Relaxed structures from a DFT study of As on O's site in Ga2O3 (C2/m)

They can include metastable forms and reference structures, such as a clean host or a free molecule. Learned potentials proposed many of the starting structures, and made any amorphous part.

A periodic cell (AsGa68O101, charge +2, net moment 1 μB), relaxed in HSE06:
170
Lattice="-3.3507 -4.5598 -11.2842 -1.3888 -12.1593 5.641 -10.8679 6.0797 -5.6454" pbc="T T T"
Ga -13.413 1.571 -15.221
O -13.052 -4.556 -13.503
O -13.021 -1.538 -13.456
O -13.034 1.523 -13.46
Ga -10.178 -0.007 -12.959
Ga -10.167 -3.042 -12.941
O -9.178 -1.519 -12.672
O -9.137 -4.553 -12.628
Ga -13.391 -6.073 -12.35
Ga -13.394 -3.056 -12.32
Ga -13.416 -0.013 -12.332
O -5.331 -4.425 -11.83
O -11.498 -6.081 -11.654
O -11.51 -0.014 -11.654
O -11.503 -3.05 -11.647
O -7.42 -3.069 -10.971
O -13.568 -7.592 -10.923
O -13.559 -4.57 -10.933
O -13.569 -1.523 -10.936
Ga -5.54 -2.939 -10.262
Ga -11.678 1.484 -10.306
Ga -11.643 -10.636 -10.244
Ga -11.7 -7.604 -10.245
Ga -11.69 -4.549 -10.247
Ga -11.663 -1.529 -10.247
O -9.786 -7.618 -9.921
O -9.776 -4.533 -9.925
O -9.743 -1.531 -9.923
O -9.779 1.517 -9.901
O -3.469 -6.083 -9.836
Ga -8.739 -9.1 -9.619
As -6.586 -6.086 -9.562
Ga -8.743 -3.04 -9.612
Ga -8.779 0 -9.621
Ga -8.985 -6.076 -9.422
O -12.062 3.022 -9.177
O -12.021 -12.155 -9.093
O -12.043 -9.129 -9.098
O -11.959 -6.078 -9.085
O -12.03 -3.034 -9.092
O -5.9 -1.464 -9.088
O -12.012 -0.007 -9.1
O -6.072 -7.877 -8.963
O -6.083 -4.281 -8.971
O -8.314 -12.122 -7.865
O -8.293 -0.007 -7.852
O -8.386 -9.095 -7.824
O -8.372 -3.046 -7.817
O -8.567 -6.071 -7.645
Ga -11.455 2.931 -7.504
Ga -5.443 -13.637 -7.324
Ga -5.445 -10.633 -7.309
Ga -11.582 -9.137 -7.33
Ga -11.563 -6.08 -7.298
Ga -11.576 -3.031 -7.323
Ga -5.454 -1.512 -7.308
Ga -11.565 -0.031 -7.328
Ga -5.45 -7.631 -7.221
Ga -5.459 -4.531 -7.234
O -4.473 -6.08 -7.082
O -4.441 -12.141 -7.022
O -10.592 -10.647 -7.015
O -4.433 -9.13 -7.007
O -10.629 -4.541 -6.958
O -4.455 -3.027 -6.995
O -10.575 -1.527 -7.009
O -10.534 1.461 -7.027
O -10.638 -7.622 -6.949
O -10.78 4.563 -6.881
Ga -8.668 -13.61 -6.715
Ga -8.681 -10.622 -6.699
Ga -2.551 -3.035 -6.692
Ga -8.664 -1.515 -6.686
Ga -8.63 1.495 -6.686
Ga -8.732 -7.623 -6.587
Ga -8.727 -4.518 -6.578
O -6.782 -13.651 -6.02
O -6.79 -10.616 -6.011
O -12.922 -9.13 -6.034
O -6.81 -7.596 -5.964
O -12.929 -6.088 -6.04
O -6.774 -1.526 -5.986
O -6.762 1.521 -6.003
O -6.796 -4.557 -5.949
O -8.836 -12.146 -5.295
O -8.85 -9.114 -5.253
O -2.716 -4.59 -5.317
O -2.718 -1.527 -5.289
O -8.818 -0.004 -5.273
O -8.804 3.031 -5.284
O -8.845 -6.075 -5.166
O -8.834 -3.033 -5.239
Ga -13.076 -7.609 -4.696
Ga -6.952 -12.109 -4.604
Ga -6.945 -9.102 -4.578
Ga -6.936 -3.036 -4.561
Ga -6.929 -0.009 -4.584
Ga -6.917 3.041 -4.596
Ga -6.968 -6.078 -4.545
O -5.032 -15.222 -4.271
O -5.043 -12.154 -4.289
O -5.035 -9.125 -4.281
O -5.045 -6.112 -4.307
O -11.167 -1.525 -4.273
O -11.152 1.533 -4.272
O -11.211 -7.607 -4.204
O -11.19 -4.564 -4.24
O -5.008 -3.043 -4.215
O -5.006 0.001 -4.227
Ga -4.061 -13.672 -3.998
Ga -4.045 -10.642 -4.006
Ga -10.19 -9.12 -3.976
Ga -4.036 -7.616 -3.994
Ga -4.057 -4.601 -4.047
Ga -10.193 -3.046 -3.964
Ga -4.021 -1.521 -3.962
Ga -10.173 -0.013 -3.988
Ga -10.21 -6.087 -3.948
Ga -10.066 2.983 -3.933
O -7.309 -10.615 -3.436
O -7.297 -7.603 -3.403
O -7.257 -4.546 -3.392
O -7.24 -1.515 -3.409
O -7.262 1.519 -3.435
O -3.556 -4.666 -2.285
O -3.558 1.627 -2.295
O -3.601 -13.687 -2.225
O -3.574 -10.654 -2.24
O -9.817 -9.095 -2.18
O -3.567 -7.631 -2.228
O -9.828 -6.103 -2.163
O -9.691 -3.034 -2.206
O -3.6 -1.517 -2.107
Ga -6.822 -10.638 -1.674
Ga -6.805 -7.602 -1.648
Ga -6.79 -4.552 -1.63
Ga -6.786 -1.518 -1.636
O -5.847 -12.159 -1.371
O -5.828 -9.126 -1.382
O -5.813 -6.083 -1.369
O -11.935 -4.494 -1.382
O -5.775 -3.033 -1.325
Ga -3.877 -3.199 -1.206
Ga -3.889 0.168 -1.212
Ga -3.94 -12.163 -1.088
Ga -3.924 -9.143 -1.085
Ga -3.915 -6.148 -1.066
Ga -10.037 -7.6 -0.99
Ga -10.03 -4.536 -1.041
O -1.971 -3.173 -0.548
O -2.049 -9.119 -0.375
O -8.154 -7.591 -0.363
O -2.034 -6.098 -0.375
O -8.154 -4.558 -0.368
Ga -1.476 -1.518 0.225
O -4.094 -10.635 0.306
O -4.085 -7.599 0.343
O -4.061 -4.518 0.319
O -10.195 -6.072 0.355
Ga -2.21 -10.627 0.977
Ga -2.206 -7.636 1.041
Ga -2.181 -4.656 1.026
O -6.413 -9.086 1.341
O -6.389 -6.051 1.356
Ga -5.433 -10.605 1.578
Ga -5.415 -7.576 1.647
O -2.586 -12.161 2.111
O -2.558 -9.14 2.191
O -2.553 -6.127 2.197
Ga -1.987 -12.045 3.784

A periodic cell (AsGa68O101, charge +3), relaxed in HSE06:
170
Lattice="-3.3507 -4.5598 -11.2842 -1.3888 -12.1593 5.641 -10.8679 6.0797 -5.6454" pbc="T T T"
Ga -13.533 -1.512 -15.255
Ga -13.531 1.521 -15.255
O -13.07 -4.549 -13.503
O -13.077 -1.511 -13.492
O -13.071 1.52 -13.491
Ga -10.177 -3.039 -12.941
Ga -10.154 0.012 -12.942
O -9.193 -4.578 -12.672
O -9.183 -1.521 -12.648
Ga -13.433 -6.061 -12.333
Ga -13.392 -3.035 -12.345
Ga -13.36 0.002 -12.324
O -11.533 -6.08 -11.655
O -11.527 -3.03 -11.658
O -5.353 -4.527 -11.633
O -11.496 0 -11.648
O -7.374 -6.081 -11.184
O -13.613 -7.608 -10.918
O -13.591 -4.563 -10.941
O -7.421 -3.085 -10.912
O -13.565 -1.525 -10.935
Ga -5.466 -6.079 -10.472
Ga -5.556 -2.916 -10.392
Ga -11.668 1.508 -10.25
Ga -11.682 -10.633 -10.221
Ga -11.751 -7.614 -10.237
Ga -11.735 -4.55 -10.249
Ga -11.665 -1.534 -10.248
Ga -8.924 -6.084 -10.145
O -9.826 -7.637 -9.99
O -9.821 -4.528 -9.988
O -9.752 -1.543 -9.893
O -9.772 1.494 -9.898
O -3.703 -6.075 -9.842
Ga -8.771 -9.102 -9.598
Ga -8.77 -3.061 -9.603
Ga -8.77 -0.018 -9.625
O -12.019 -12.145 -9.064
O -12.032 -9.119 -9.066
O -12.029 -6.079 -9.093
O -12.033 -3.044 -9.083
O -5.924 -1.532 -9.11
O -12.027 -0.016 -9.1
O -11.992 3.033 -9.094
O -6.175 -7.338 -8.867
O -6.172 -4.802 -8.874
As -7.402 -6.069 -8.363
O -8.308 -12.148 -7.869
O -8.325 -9.047 -7.803
O -8.324 -3.108 -7.809
O -8.31 0.003 -7.849
Ga -5.473 -10.634 -7.331
Ga -11.533 -9.109 -7.311
Ga -11.564 -6.082 -7.329
Ga -11.552 -3.058 -7.321
Ga -5.464 -1.508 -7.331
Ga -11.541 -0.033 -7.345
Ga -11.524 3.017 -7.335
O -4.451 -9.128 -7.051
O -10.508 -7.571 -7.062
Ga -5.385 -7.602 -7.121
O -10.515 -4.588 -7.068
Ga -5.381 -4.535 -7.129
O -4.469 -12.139 -7.04
O -10.547 -10.626 -7.007
O -4.44 -3.014 -7.046
O -10.556 -1.545 -7.02
O -10.583 1.492 -6.993
O -10.601 4.557 -6.973
O -4.422 -6.069 -6.946
Ga -8.682 -13.661 -6.731
Ga -8.65 -10.665 -6.693
Ga -2.499 -3.029 -6.708
Ga -8.656 -1.485 -6.689
Ga -8.667 1.517 -6.669
Ga -8.729 -7.742 -6.423
Ga -8.735 -4.409 -6.432
O -6.788 -13.655 -6.059
O -6.791 -10.62 -6.005
O -12.873 -9.111 -6.02
O -12.887 -6.083 -6.031
O -6.789 -1.522 -6.015
O -6.787 1.53 -5.99
O -6.791 -7.619 -5.901
O -6.788 -4.523 -5.907
O -8.825 -12.167 -5.293
O -8.842 -6.072 -5.316
O -2.682 -4.546 -5.289
O -2.675 -1.521 -5.328
O -8.851 0.025 -5.277
O -8.851 3.05 -5.255
O -8.842 -9.165 -5.187
O -8.851 -2.981 -5.204
Ga -6.96 -12.127 -4.594
Ga -13.059 -7.606 -4.623
Ga -6.945 0.032 -4.604
Ga -6.95 3.053 -4.57
Ga -6.921 -9.129 -4.508
Ga -6.92 -6.071 -4.5
Ga -6.916 -3.013 -4.541
O -5.061 -12.168 -4.29
O -5.019 -9.116 -4.278
O -11.138 -7.606 -4.302
O -11.142 -4.545 -4.308
O -5.011 -3.047 -4.28
O -11.191 -1.487 -4.277
O -5.033 0.009 -4.286
O -5.119 -15.234 -4.231
O -5.014 -6.082 -4.25
O -11.239 1.557 -4.23
Ga -4.03 -1.508 -4.065
Ga -4.095 -13.697 -3.988
Ga -4.059 -10.656 -3.992
Ga -4.011 -7.608 -3.974
Ga -10.2 -6.074 -3.958
Ga -4.01 -4.564 -3.989
Ga -10.198 0.03 -3.984
Ga -10.215 -9.144 -3.915
Ga -10.226 -3 -3.931
O -7.302 -1.493 -3.465
O -7.288 -10.643 -3.41
O -7.311 -7.588 -3.389
O -7.305 -4.546 -3.397
O -7.283 1.53 -3.428
O -3.496 -1.52 -2.319
O -3.583 -13.686 -2.237
O -3.588 -10.653 -2.226
O -9.743 -9.115 -2.163
O -3.582 -7.613 -2.206
O -9.751 -6.079 -2.193
O -3.568 -4.575 -2.21
O -9.733 -3.025 -2.184
O -3.574 1.533 -2.235
Ga -6.886 -1.506 -1.707
Ga -6.824 -10.642 -1.633
Ga -6.833 -7.596 -1.617
Ga -6.842 -4.545 -1.62
O -5.843 -12.17 -1.387
O -5.839 -9.118 -1.372
O -5.845 -6.065 -1.355
O -11.978 -4.541 -1.363
O -5.848 -3.006 -1.395
Ga -3.92 -3.034 -1.174
Ga -3.918 -0.002 -1.183
Ga -3.922 -12.168 -1.08
Ga -3.924 -9.14 -1.068
Ga -3.95 -6.109 -1.071
Ga -10.062 -7.592 -1.012
Ga -10.069 -4.554 -1.036
O -2.025 -9.14 -0.383
O -2.039 -6.114 -0.413
O -8.201 -4.569 -0.354
O -8.18 -7.587 -0.335
O -2 -3.076 -0.34
O -4.084 -10.649 0.337
O -4.088 -7.599 0.344
O -10.246 -6.079 0.377
O -4.07 -4.516 0.378
Ga -2.198 -4.69 0.891
Ga -2.199 -10.649 1.009
Ga -2.222 -7.629 1.03
O -6.42 -9.105 1.369
O -6.408 -6.055 1.391
Ga -5.432 -10.626 1.621
Ga -5.431 -7.586 1.642
O -2.508 -12.162 2.181
O -2.542 -9.135 2.177
O -2.581 -6.065 2.174
Ga -2.048 -12.149 3.942
Ga -2.08 -9.103 3.94

A periodic cell (AsGa68O101, charge +1), relaxed in HSE06:
170
Lattice="-3.3507 -4.5598 -11.2842 -1.3888 -12.1593 5.641 -10.8679 6.0797 -5.6454" pbc="T T T"
Ga -13.534 -1.503 -15.263
Ga -13.542 1.527 -15.258
O -13.081 -4.541 -13.507
O -13.085 -1.5 -13.494
O -13.062 1.536 -13.49
Ga -10.179 -3.058 -12.951
Ga -10.185 -0.03 -12.95
O -9.19 -1.543 -12.66
Ga -13.426 -6.066 -12.353
Ga -13.405 -3.025 -12.35
Ga -13.378 0.024 -12.323
O -11.532 -6.072 -11.681
O -5.375 -4.543 -11.674
O -11.538 -3.026 -11.673
O -11.518 -0.01 -11.647
O -7.418 -6.067 -11.116
O -13.591 -7.59 -10.941
O -13.586 -4.557 -10.945
O -7.439 -3.049 -10.936
O -13.58 -1.526 -10.93
Ga -11.759 -7.638 -10.251
Ga -5.555 -5.972 -10.283
Ga -11.732 -4.553 -10.261
Ga -5.546 -2.979 -10.257
Ga -11.675 -1.534 -10.254
Ga -11.706 -10.663 -10.239
Ga -11.682 1.523 -10.233
O -9.867 -7.706 -10.082
Ga -8.964 -6.117 -10.087
O -9.831 -4.521 -10.033
O -3.692 -6.08 -9.861
O -9.766 -1.538 -9.91
O -9.778 1.512 -9.905
Ga -8.804 -9.143 -9.607
Ga -8.77 -3.065 -9.619
Ga -8.79 -0.012 -9.63
O -12.045 -12.179 -9.076
O -12.065 -9.153 -9.084
O -12.009 -6.092 -9.102
O -5.832 -4.469 -9.094
O -12.029 -3.048 -9.082
O -5.897 -1.483 -9.082
O -12.028 -0.014 -9.1
O -12.007 3.042 -9.063
O -6.255 -7.123 -8.729
As -7.827 -6.256 -8.124
O -8.313 -12.224 -7.859
O -8.343 0.03 -7.854
O -8.335 -9.278 -7.843
O -8.315 -2.994 -7.841
Ga -5.443 -13.667 -7.311
Ga -5.473 -10.619 -7.324
Ga -11.593 -9.165 -7.316
Ga -11.546 -6.103 -7.327
Ga -5.421 -4.501 -7.294
Ga -11.523 -3.081 -7.32
Ga -5.434 -1.483 -7.31
Ga -11.544 -0.031 -7.347
Ga -11.573 3.038 -7.284
O -4.461 -9.099 -7.069
Ga -5.372 -7.541 -7.098
O -10.48 -4.608 -7.089
O -4.469 -12.135 -7.039
O -10.592 -10.673 -7.008
O -10.596 -7.647 -7.039
O -4.431 -2.99 -7.009
O -10.568 -1.541 -7.02
O -10.612 1.507 -6.983
O -10.601 4.556 -6.987
O -4.416 -6.008 -6.943
Ga -8.674 -13.718 -6.691
Ga -8.675 -10.741 -6.689
Ga -2.524 -3.022 -6.693
Ga -8.656 -1.475 -6.698
Ga -8.684 1.531 -6.682
Ga -8.72 -7.794 -6.608
Ga -8.601 -4.434 -6.555
O -6.779 -13.678 -6.01
O -6.779 -10.652 -5.996
O -12.905 -9.129 -5.996
O -12.876 -6.072 -6.025
O -12.875 -3.057 -6.024
O -6.776 -1.48 -6.013
O -6.786 1.531 -6.006
O -6.704 -4.472 -5.918
O -6.711 -7.635 -5.841
O -8.835 -12.171 -5.284
O -8.805 -6.04 -5.262
O -2.688 -4.544 -5.265
O -8.823 -2.997 -5.259
O -2.668 -1.504 -5.306
O -8.855 0.029 -5.286
O -8.856 3.033 -5.272
O -8.836 -9.145 -5.241
Ga -6.935 -12.138 -4.598
Ga -13.053 -7.602 -4.603
Ga -6.898 -3.022 -4.565
Ga -6.939 0.017 -4.618
Ga -6.955 3.033 -4.589
Ga -6.927 -9.117 -4.531
Ga -6.947 -6.083 -4.518
O -5.025 -15.184 -4.285
O -5.029 -12.155 -4.274
O -5.012 -9.124 -4.253
O -11.145 -7.593 -4.29
O -11.14 -4.544 -4.31
O -11.169 -1.5 -4.285
O -5.024 0.003 -4.284
O -5.025 -6.079 -4.214
O -5 -3.025 -4.245
O -11.23 1.555 -4.228
Ga -4.046 -13.673 -3.979
Ga -4.038 -10.645 -3.98
Ga -10.196 -9.125 -3.957
Ga -4.028 -7.602 -3.966
Ga -10.165 -6.067 -3.988
Ga -4.03 -4.557 -3.977
Ga -10.182 -3.017 -3.978
Ga -4.011 -1.504 -4.027
Ga -10.195 0.026 -3.99
O -7.308 -1.503 -3.473
O -7.284 -10.634 -3.42
O -7.315 -7.599 -3.37
O -7.285 -4.541 -3.402
O -7.291 1.513 -3.441
O -3.492 -1.528 -2.279
O -3.555 -13.671 -2.218
O -3.56 -10.641 -2.215
O -9.747 -9.115 -2.189
O -3.577 -7.607 -2.197
O -9.753 -6.086 -2.207
O -3.564 -4.563 -2.19
O -9.728 -3.027 -2.212
O -3.567 1.515 -2.239
Ga -6.867 -1.512 -1.716
Ga -6.818 -10.627 -1.647
Ga -6.827 -7.595 -1.614
Ga -6.838 -4.543 -1.628
O -5.817 -12.139 -1.374
O -5.824 -9.112 -1.363
O -11.97 -4.546 -1.391
O -5.836 -3.011 -1.407
O -5.829 -0.022 -1.418
O -5.842 -6.063 -1.343
Ga -3.9 -12.155 -1.063
Ga -3.908 -9.133 -1.055
Ga -3.95 -6.102 -1.065
Ga -10.072 -4.563 -1.067
Ga -3.913 -3.023 -1.114
Ga -3.895 -0.004 -1.14
Ga -10.072 -7.594 -1.038
O -2.038 -6.116 -0.412
O -8.217 -4.594 -0.383
O -8.188 -7.609 -0.347
O -2.027 -3.05 -0.26
O -4.072 -10.636 0.348
O -4.081 -7.602 0.361
O -10.25 -6.101 0.363
O -4.073 -4.529 0.398
Ga -2.184 -4.691 0.876
Ga -2.184 -10.646 1.027
Ga -2.206 -7.637 1.043
O -6.427 -9.126 1.358
O -6.437 -6.105 1.363
Ga -5.426 -10.635 1.629
Ga -5.436 -7.613 1.656
O -2.516 -12.157 2.185
O -2.535 -9.131 2.195
O -2.543 -6.065 2.17
Ga -2.07 -12.152 3.957

A periodic cell (AsGa68O101, charge +2, net moment 1 μB), relaxed in HSE06:
170
Lattice="-3.3507 -4.5598 -11.2842 -1.3888 -12.1593 5.641 -10.8679 6.0797 -5.6454" pbc="T T T"
Ga -13.502 1.52 -15.249
O -13.026 -4.571 -13.503
O -13.058 -1.507 -13.492
O -12.971 1.563 -13.482
Ga -10.171 -3.084 -12.959
Ga -10.156 -0.091 -12.967
O -9.184 -4.594 -12.661
O -9.169 -1.581 -12.659
Ga -13.399 -6.079 -12.344
Ga -13.36 -3.049 -12.346
Ga -13.35 0.021 -12.327
O -11.505 -3.041 -11.655
O -11.489 0.011 -11.651
O -11.508 -6.099 -11.642
O -5.385 -4.576 -11.64
O -13.571 -7.609 -10.92
O -7.442 -6.097 -10.934
O -13.557 -4.56 -10.94
O -7.437 -3.064 -10.922
O -13.552 -1.499 -10.935
Ga -11.673 -10.672 -10.293
Ga -11.695 -7.586 -10.269
Ga -11.688 -4.528 -10.264
Ga -5.546 -6.081 -10.236
Ga -5.547 -3.052 -10.232
Ga -11.68 -1.503 -10.24
Ga -11.668 1.529 -10.21
O -3.626 -6.074 -9.905
O -9.789 -4.552 -9.922
O -9.775 -1.526 -9.916
O -9.745 1.523 -9.933
O -9.806 -7.613 -9.761
Ga -8.796 -9.156 -9.693
Ga -8.803 -6.065 -9.686
Ga -8.78 -3.042 -9.629
Ga -8.776 -0.021 -9.631
O -12.034 -12.17 -9.093
O -12.053 -9.129 -9.127
O -12.085 -6.052 -9.118
O -5.9 -4.572 -9.083
O -12.053 -3.011 -9.094
O -5.9 -1.534 -9.084
O -12.018 0.025 -9.08
O -11.932 3.087 -9.082
O -5.888 -7.595 -9.05
O -8.204 -9.257 -7.947
O -8.304 -6.044 -7.907
O -8.335 -3.036 -7.85
O -8.318 0.012 -7.857
O -8.332 -12.191 -7.845
Ga -11.828 -9.388 -7.382
Ga -5.431 -13.674 -7.296
Ga -5.413 -10.65 -7.313
Ga -5.23 -7.588 -7.336
Ga -11.835 -5.839 -7.348
Ga -5.462 -4.56 -7.311
Ga -11.599 -2.935 -7.319
Ga -5.476 -1.521 -7.31
Ga -11.574 0.046 -7.301
Ga -11.553 3.065 -7.281
O -10.596 -10.692 -7.052
O -10.637 -4.468 -7.06
O -10.55 4.575 -7.053
O -4.428 -12.167 -7.021
O -4.386 -9.152 -7.018
Ga -8.177 -7.681 -7.004
O -4.378 -6.02 -7.026
O -4.483 -3.039 -7.016
O -10.578 -1.461 -7.022
O -10.569 1.548 -7.022
Ga -8.647 -13.714 -6.684
Ga -8.645 -10.701 -6.667
Ga -8.711 -4.528 -6.688
Ga -2.614 -3.032 -6.672
Ga -8.674 -1.505 -6.697
Ga -8.669 1.516 -6.685
As -10.454 -7.506 -6.442
O -6.765 -13.701 -5.997
O -6.727 -10.682 -6.004
O -12.953 -9.093 -5.971
O -6.627 -7.593 -6.042
O -13.036 -6.035 -5.951
O -6.79 -4.575 -6.013
O -6.799 -1.523 -6.004
O -6.793 1.531 -6.003
O -8.822 -12.196 -5.285
O -8.834 -5.971 -5.283
O -2.686 -4.533 -5.269
O -8.851 -3.027 -5.289
O -2.786 -1.527 -5.255
O -8.84 0.009 -5.287
O -8.828 3.047 -5.295
O -8.712 -9.29 -5.249
O -10.921 -7.601 -4.653
Ga -6.919 -12.183 -4.595
Ga -6.885 -9.183 -4.564
Ga -13.243 -7.573 -4.59
Ga -6.911 -6.066 -4.602
Ga -6.972 -3.046 -4.607
Ga -6.973 -0.004 -4.593
Ga -6.945 3.026 -4.6
O -5.01 -12.168 -4.252
O -4.996 -9.129 -4.265
O -5.015 -6.087 -4.279
O -11.175 -4.543 -4.28
O -5.068 -3.065 -4.264
O -11.169 -1.502 -4.279
O -5.072 0.009 -4.261
O -11.154 1.536 -4.268
O -5.022 -15.21 -4.249
Ga -4.036 -13.688 -3.959
Ga -4.012 -10.653 -3.979
Ga -10.023 -9.223 -3.974
Ga -4.013 -7.602 -3.982
Ga -4.043 -4.562 -3.985
Ga -10.188 -3.01 -3.983
Ga -4.136 -1.526 -3.956
Ga -10.175 0.01 -3.982
Ga -10.151 3.046 -3.985
Ga -10.089 -5.959 -3.934
O -7.282 -7.607 -3.484
O -7.259 -10.676 -3.417
O -7.306 -4.571 -3.441
O -7.293 -1.535 -3.441
O -7.308 1.515 -3.438
O -3.596 -13.674 -2.172
O -3.554 -10.647 -2.194
O -9.716 -9.098 -2.21
O -3.572 -7.598 -2.205
O -9.72 -6.087 -2.192
O -3.568 -4.552 -2.217
O -9.709 -3.048 -2.212
O -3.581 -1.532 -2.214
O -3.566 1.493 -2.207
Ga -6.822 -7.597 -1.695
Ga -6.828 -4.564 -1.675
Ga -6.835 -1.542 -1.673
Ga -6.838 -10.635 -1.643
O -5.875 -12.166 -1.354
O -5.84 -9.116 -1.391
O -5.834 -6.079 -1.395
O -11.96 -4.554 -1.372
O -5.847 -3.052 -1.329
Ga -3.92 -6.077 -1.062
Ga -3.92 -3.045 -1.057
Ga -4.011 -12.138 -1.034
Ga -3.937 -9.107 -1.04
Ga -10.053 -7.602 -1.02
Ga -10.063 -4.543 -1.027
Ga -3.922 -0.014 -1.048
O -2.055 -9.1 -0.356
O -8.162 -7.599 -0.389
O -2.044 -6.059 -0.364
O -8.16 -4.559 -0.365
O -2.03 -3.029 -0.352
O -4.088 -4.546 0.341
O -4.132 -10.614 0.379
O -4.097 -7.584 0.362
O -10.216 -6.085 0.355
Ga -2.212 -7.587 1.048
Ga -2.197 -4.558 1.049
Ga -2.24 -10.608 1.071
O -6.437 -9.118 1.375
O -6.435 -6.102 1.353
Ga -5.465 -10.639 1.677
Ga -5.43 -7.613 1.663
O -2.473 -12.171 2.217
O -2.553 -9.107 2.217
O -2.523 -6.073 2.201
Ga -2.076 -12.149 4.012

A periodic cell (AsGa68O101, net moment 1 μB), relaxed in HSE06:
170
Lattice="-3.3507 -4.5598 -11.2842 -1.3888 -12.1593 5.641 -10.8679 6.0797 -5.6454" pbc="T T T"
Ga -13.503 1.511 -15.269
O -13.038 -4.576 -13.509
O -13.077 -1.527 -13.498
O -13.034 1.522 -13.494
Ga -10.173 -3.093 -12.958
Ga -10.187 -0.113 -12.97
O -9.178 -4.592 -12.65
O -9.176 -1.593 -12.657
Ga -13.401 -6.088 -12.347
Ga -13.387 -3.059 -12.348
Ga -13.387 0.003 -12.331
O -11.514 -6.094 -11.651
O -11.516 -3.051 -11.663
O -11.52 -0.035 -11.659
O -5.379 -4.567 -11.645
O -13.577 -4.551 -10.953
O -13.569 -7.607 -10.936
O -7.431 -6.085 -10.926
O -7.435 -3.059 -10.91
O -13.58 -1.523 -10.937
Ga -11.695 -10.674 -10.279
Ga -11.694 -4.532 -10.274
Ga -11.691 -1.505 -10.25
Ga -11.71 -7.602 -10.227
Ga -5.541 -6.079 -10.234
Ga -5.531 -3.045 -10.239
Ga -11.708 1.526 -10.226
O -3.628 -6.088 -9.914
O -9.787 -4.545 -9.916
O -9.779 -1.519 -9.913
O -9.789 1.517 -9.922
O -9.788 -7.598 -9.807
Ga -8.786 -9.147 -9.654
Ga -8.785 -6.049 -9.658
Ga -8.78 -3.031 -9.614
Ga -8.788 0.001 -9.633
O -12.056 -12.193 -9.099
O -12.12 -9.181 -9.139
O -5.878 -7.602 -9.064
O -12.119 -6.022 -9.137
O -5.853 -4.557 -9.09
O -12.053 -3.009 -9.1
O -5.874 -1.532 -9.079
O -12.042 0.012 -9.085
O -12.036 3.053 -9.069
O -8.135 -9.248 -7.934
O -8.137 -5.951 -7.936
O -8.316 0.018 -7.86
O -8.312 -12.186 -7.837
O -8.312 -3.013 -7.844
Ga -11.74 -9.355 -7.359
Ga -11.734 -5.848 -7.357
Ga -5.442 -10.659 -7.313
Ga -5.291 -7.604 -7.326
Ga -5.45 -4.555 -7.309
Ga -11.587 -2.927 -7.326
Ga -5.442 -1.52 -7.305
Ga -11.576 0.052 -7.314
Ga -11.568 3.061 -7.3
O -10.589 -10.77 -7.06
O -10.592 -4.427 -7.063
O -4.437 -12.169 -7.029
O -4.415 -9.159 -7.028
Ga -8.229 -7.6 -7.001
O -4.415 -6.049 -7.023
O -4.455 -3.039 -7.014
O -10.572 -1.447 -7.028
O -10.573 1.55 -7.024
O -10.573 4.569 -7.03
Ga -8.655 -13.7 -6.675
Ga -8.67 -10.675 -6.659
As -10.468 -7.603 -6.748
Ga -8.675 -4.524 -6.663
Ga -2.575 -3.046 -6.675
Ga -8.662 -1.496 -6.692
Ga -8.662 1.527 -6.7
O -6.761 -13.702 -6
O -6.743 -10.69 -5.994
O -12.996 -9.19 -5.978
O -6.669 -7.603 -6.03
O -12.997 -5.999 -5.98
O -6.75 -4.517 -5.994
O -6.772 -1.499 -6.004
O -6.774 1.525 -6
O -8.822 -12.209 -5.274
O -2.729 -4.586 -5.272
O -8.826 -2.994 -5.281
O -2.714 -1.514 -5.263
O -8.827 0.012 -5.29
O -8.827 3.032 -5.301
O -8.756 -9.313 -5.208
O -8.76 -5.89 -5.21
Ga -6.919 -12.178 -4.595
Ga -6.936 -9.17 -4.561
Ga -13.108 -7.593 -4.58
Ga -6.946 -6.037 -4.559
Ga -6.934 -3.025 -4.601
Ga -6.944 -0.001 -4.599
Ga -6.947 3.024 -4.61
O -5.006 -15.207 -4.27
O -5.005 -12.174 -4.265
O -5.026 -9.128 -4.272
O -11.148 -7.599 -4.273
O -5.041 -6.085 -4.267
O -11.178 -4.553 -4.286
O -5.026 -3.026 -4.259
O -11.159 -1.521 -4.289
O -5.036 0.01 -4.252
O -11.152 1.518 -4.28
Ga -4.022 -13.69 -3.967
Ga -4.03 -10.646 -3.986
Ga -10.142 -9.149 -3.998
Ga -4.044 -7.603 -3.986
Ga -10.145 -6.047 -3.999
Ga -4.062 -4.561 -3.978
Ga -10.176 -3.041 -3.995
Ga -4.049 -1.508 -3.965
Ga -10.169 -0.006 -3.993
Ga -10.154 3.032 -3.997
O -7.28 -7.603 -3.459
O -7.231 -10.685 -3.407
O -7.235 -4.516 -3.406
O -7.275 -1.516 -3.437
O -7.295 1.509 -3.44
O -3.588 -13.681 -2.185
O -3.585 -10.634 -2.204
O -9.707 -9.116 -2.218
O -3.593 -7.595 -2.209
O -9.704 -6.077 -2.221
O -3.592 -4.557 -2.207
O -9.71 -3.048 -2.221
O -3.573 -1.522 -2.199
O -3.572 1.507 -2.197
Ga -6.827 -7.596 -1.68
Ga -6.829 -1.539 -1.666
Ga -6.813 -10.643 -1.638
Ga -6.811 -4.551 -1.639
O -5.842 -9.111 -1.373
O -5.839 -6.082 -1.369
O -11.958 -4.56 -1.385
O -5.842 -12.167 -1.344
O -5.831 -3.036 -1.314
Ga -10.056 -7.598 -1.071
Ga -3.927 -6.079 -1.051
Ga -10.049 -4.562 -1.06
Ga -3.959 -12.152 -1.034
Ga -3.936 -9.109 -1.041
Ga -3.915 -3.039 -1.049
Ga -3.915 -0.006 -1.04
O -2.052 -9.081 -0.372
O -8.167 -7.602 -0.382
O -2.045 -6.061 -0.373
O -8.162 -4.556 -0.361
O -2.034 -3.038 -0.353
O -10.229 -6.104 0.326
O -4.124 -10.595 0.373
O -4.099 -7.58 0.368
O -4.09 -4.551 0.353
Ga -2.203 -7.599 1.039
Ga -2.198 -4.564 1.047
Ga -2.23 -10.626 1.059
O -6.434 -9.11 1.385
O -6.439 -6.09 1.372
Ga -5.445 -10.626 1.679
Ga -5.431 -7.6 1.677
O -2.552 -12.157 2.214
O -2.55 -9.112 2.207
O -2.511 -6.088 2.191
Ga -2.083 -12.152 3.984
Ga -2.08 -9.122 3.979
